Relaxed structures: Pm-3m HoMg(110) on Ibam Ba2ZnSb2(010)

8 cells of HoMg(110) on 3 of Ba2ZnSb2(010), with [001] along [100]; the film is strained by −1.8% and −4.3% in the plane and +1.9% along its normal. The learned potential PET-MAD placed the film on the substrate, for up to three pairs of terminations. DFT then relaxed up to 6 Å on each side of the interface, with the rest of the substrate held and the rest of the film rigid, and the same atoms of each slab alone.

The interface (48 Ba, 40 Ho, 40 Mg, 48 Sb and 24 Zn atoms), relaxed in r2SCAN+rVV10:
200
Lattice="0 7.2047 0 -20.9052 0 0 0 0 51.84" pbc="T T F"
Ba -17.415 1.533 6.52
Ba -10.447 1.533 6.52
Ba -3.479 1.533 6.52
Ba -20.902 5.69 6.518
Ba -13.934 5.69 6.518
Ba -6.965 5.69 6.518
Sb -20.901 2.134 6.865
Sb -13.932 2.134 6.865
Sb -6.964 2.134 6.865
Sb -17.417 5.096 6.864
Sb -10.448 5.096 6.864
Sb -3.48 5.096 6.864
Zn -19.158 3.612 8.435
Zn -15.676 3.614 8.437
Zn -12.19 3.612 8.435
Zn -8.707 3.614 8.437
Zn -5.222 3.612 8.435
Zn -1.739 3.614 8.437
Sb -17.415 2.128 9.953
Sb -10.446 2.128 9.953
Sb -3.478 2.128 9.953
Sb -20.9 5.089 9.954
Sb -13.931 5.089 9.954
Sb -6.963 5.089 9.954
Ba -20.899 1.453 10.363
Ba -13.93 1.453 10.363
Ba -6.962 1.453 10.363
Ba -17.419 5.762 10.367
Ba -10.451 5.762 10.367
Ba -3.482 5.762 10.367
Ba -17.421 2.139 13.534
Ba -10.453 2.139 13.534
Ba -3.484 2.139 13.534
Ba -13.937 5.066 13.534
Ba -6.968 5.066 13.534
Ba 0 5.066 13.534
Sb -13.937 1.48 13.908
Sb -6.968 1.48 13.908
Sb 0 1.48 13.908
Sb -17.421 5.725 13.908
Sb -10.453 5.725 13.908
Sb -3.484 5.725 13.908
Zn -19.163 0 15.473
Zn -15.679 0 15.473
Zn -12.195 0 15.473
Zn -8.71 0 15.473
Zn -5.226 0 15.473
Zn -1.742 0 15.473
Sb -17.421 1.48 17.039
Sb -10.453 1.48 17.039
Sb -3.484 1.48 17.039
Sb -13.937 5.725 17.039
Sb -6.968 5.725 17.039
Sb 0 5.725 17.039
Ba -13.937 2.139 17.412
Ba -6.968 2.139 17.412
Ba 0 2.139 17.412
Ba -17.421 5.066 17.412
Ba -10.453 5.066 17.412
Ba -3.484 5.066 17.412
Ba -17.421 1.464 20.621
Ba -10.453 1.464 20.621
Ba -3.484 1.464 20.621
Ba -13.937 5.741 20.621
Ba -6.968 5.741 20.621
Ba 0 5.741 20.621
Sb -13.937 2.123 20.995
Sb -6.968 2.123 20.995
Sb 0 2.123 20.995
Sb -17.421 5.082 20.995
Sb -10.453 5.082 20.995
Sb -3.484 5.082 20.995
Zn -19.163 3.602 22.56
Zn -15.679 3.602 22.56
Zn -12.195 3.602 22.56
Zn -8.71 3.602 22.56
Zn -5.226 3.602 22.56
Zn -1.742 3.602 22.56
Sb -17.421 2.123 24.125
Sb -10.453 2.123 24.125
Sb -3.484 2.123 24.125
Sb -13.937 5.082 24.125
Sb -6.968 5.082 24.125
Sb 0 5.082 24.125
Ba -13.937 1.464 24.499
Ba -6.968 1.464 24.499
Ba 0 1.464 24.499
Ba -17.421 5.741 24.499
Ba -10.453 5.741 24.499
Ba -3.484 5.741 24.499
Ba -3.473 2.039 27.718
Ba -17.41 2.098 27.71
Ba -10.458 2.127 27.705
Ba -13.927 5.149 27.718
Ba -6.958 5.089 27.711
Ba -0.004 5.06 27.703
Sb -20.9 1.388 28.008
Sb -6.955 1.429 28.032
Sb -13.933 1.503 28.015
Sb -3.479 5.683 28.013
Sb -17.407 5.76 28.03
Sb -10.45 5.8 28.009
Zn -15.659 0.043 29.733
Zn -8.708 0.008 29.714
Zn -12.196 0.06 29.716
Zn -5.205 7.14 29.73
Zn -1.741 7.122 29.713
Zn -19.159 7.176 29.715
Ba -20.822 2.248 31.243
Ba -10.367 4.933 31.241
Ba -6.982 2.226 31.281
Ba -14.001 2.319 31.322
Ba -17.436 4.948 31.274
Ba -3.547 4.861 31.32
Sb -3.398 1.352 31.427
Sb -13.855 5.826 31.429
Sb -10.542 1.465 31.542
Sb -0.084 5.714 31.532
Sb -17.402 1.413 31.589
Sb -6.949 5.76 31.579
Ho -11.882 7.148 34.043
Ho -1.428 7.202 34.046
Mg -9.022 1.631 34.294
Mg -3.902 2.015 34.252
Mg -14.35 5.125 34.254
Mg -19.476 5.506 34.292
Ho -16.755 7.159 34.345
Ho -6.307 7.185 34.346
Mg -19.582 1.597 34.436
Ho -17.017 3.397 34.382
Ho -11.565 3.476 34.361
Ho -6.565 3.744 34.392
Ho -1.119 3.661 34.374
Mg -9.132 5.542 34.443
Mg -14.274 1.851 34.644
Mg -3.823 5.292 34.644
Mg -11.67 1.682 36.941
Mg -1.145 1.705 36.93
Mg -11.598 5.432 36.924
Mg -1.217 5.46 36.944
Ho -3.816 0.031 37.029
Mg -16.826 1.767 37.044
Mg -6.412 1.814 37.005
Ho -19.504 3.582 37.011
Ho -9.051 3.556 37.014
Mg -16.864 5.323 37.002
Mg -6.374 5.375 37.047
Ho -19.432 7.144 37.031
Ho -14.268 7.11 37.031
Ho -8.982 7.2 37.034
Ho -3.757 3.505 37.05
Ho -14.21 3.635 37.051
Mg -19.469 1.769 39.711
Mg -14.243 1.769 39.711
Mg -9.016 1.769 39.711
Mg -3.79 1.769 39.711
Ho -16.856 3.57 39.711
Ho -11.63 3.57 39.711
Ho -6.403 3.57 39.711
Ho -1.177 3.57 39.711
Mg -19.469 5.371 39.711
Mg -14.243 5.371 39.711
Mg -9.016 5.371 39.711
Mg -3.79 5.371 39.711
Ho -16.856 7.172 39.711
Ho -11.63 7.172 39.711
Ho -6.403 7.172 39.711
Ho -1.177 7.172 39.711
Mg -16.849 1.769 42.378
Mg -11.623 1.769 42.378
Mg -6.397 1.769 42.378
Mg -1.17 1.769 42.378
Mg -16.849 5.372 42.378
Mg -11.623 5.372 42.378
Mg -6.397 5.372 42.378
Mg -1.17 5.372 42.378
Ho -19.466 3.569 42.503
Ho -14.24 3.569 42.503
Ho -9.014 3.569 42.503
Ho -3.787 3.569 42.503
Ho -19.466 7.171 42.503
Ho -14.24 7.171 42.503
Ho -9.014 7.171 42.503
Ho -3.787 7.171 42.503
Ho -16.854 3.572 45.051
Ho -11.627 3.572 45.051
Ho -6.401 3.572 45.051
Ho -1.175 3.572 45.051
Ho -16.854 7.175 45.051
Ho -11.627 7.175 45.051
Ho -6.401 7.175 45.051
Ho -1.175 7.175 45.051
Mg -19.468 1.772 45.258
Mg -14.242 1.772 45.258
Mg -9.015 1.772 45.258
Mg -3.789 1.772 45.258
Mg -19.468 5.374 45.258
Mg -14.242 5.374 45.258
Mg -9.015 5.374 45.258
Mg -3.789 5.374 45.258

The strained slab of Pm-3m HoMg(110) alone (40 Ho and 40 Mg atoms), relaxed in r2SCAN+rVV10:
80
Lattice="0 7.2047 0 -20.9052 0 0 0 0 25.6" pbc="T T F"
Mg -19.448 1.761 7.19
Mg -14.222 1.761 7.19
Mg -8.996 1.761 7.19
Mg -3.769 1.761 7.19
Mg -19.448 5.364 7.19
Mg -14.222 5.364 7.19
Mg -8.995 5.364 7.19
Mg -3.769 5.363 7.19
Ho -16.835 3.562 7.641
Ho -11.609 3.562 7.641
Ho -6.383 3.562 7.641
Ho -1.156 3.562 7.641
Ho -16.835 7.165 7.642
Ho -11.609 7.165 7.641
Ho -6.383 7.165 7.641
Ho -1.156 7.165 7.641
Ho -19.448 3.562 9.96
Ho -14.222 3.562 9.96
Ho -8.996 3.562 9.96
Ho -3.769 3.562 9.96
Ho -19.448 7.165 9.96
Ho -14.222 7.165 9.96
Ho -8.995 7.165 9.96
Ho -3.769 7.165 9.96
Mg -16.834 1.761 10.226
Mg -11.608 1.761 10.226
Mg -6.382 1.761 10.226
Mg -1.156 1.761 10.226
Mg -16.834 5.363 10.226
Mg -11.608 5.363 10.226
Mg -6.382 5.363 10.226
Mg -1.155 5.364 10.226
Mg -19.45 1.761 12.804
Mg -14.224 1.761 12.804
Mg -8.997 1.761 12.804
Mg -3.771 1.761 12.804
Ho -16.837 3.562 12.804
Ho -11.611 3.562 12.804
Ho -6.384 3.562 12.804
Ho -1.158 3.562 12.804
Mg -19.45 5.363 12.804
Mg -14.224 5.363 12.804
Mg -8.997 5.363 12.804
Mg -3.771 5.363 12.804
Ho -16.837 7.164 12.804
Ho -11.611 7.164 12.804
Ho -6.384 7.164 12.804
Ho -1.158 7.164 12.804
Mg -16.83 1.761 15.471
Mg -11.604 1.761 15.471
Mg -6.378 1.761 15.471
Mg -1.151 1.761 15.471
Mg -16.83 5.364 15.471
Mg -11.604 5.364 15.471
Mg -6.378 5.364 15.471
Mg -1.151 5.364 15.471
Ho -19.447 3.561 15.596
Ho -14.221 3.561 15.596
Ho -8.995 3.561 15.596
Ho -3.768 3.561 15.596
Ho -19.447 7.164 15.596
Ho -14.221 7.164 15.596
Ho -8.995 7.164 15.596
Ho -3.768 7.164 15.596
Ho -16.835 3.565 18.144
Ho -11.608 3.565 18.144
Ho -6.382 3.565 18.144
Ho -1.156 3.565 18.144
Ho -16.835 7.167 18.144
Ho -11.608 7.167 18.144
Ho -6.382 7.167 18.144
Ho -1.156 7.167 18.144
Mg -19.449 1.764 18.351
Mg -14.223 1.764 18.351
Mg -8.996 1.764 18.351
Mg -3.77 1.764 18.351
Mg -19.449 5.366 18.351
Mg -14.223 5.366 18.351
Mg -8.996 5.366 18.351
Mg -3.77 5.366 18.351
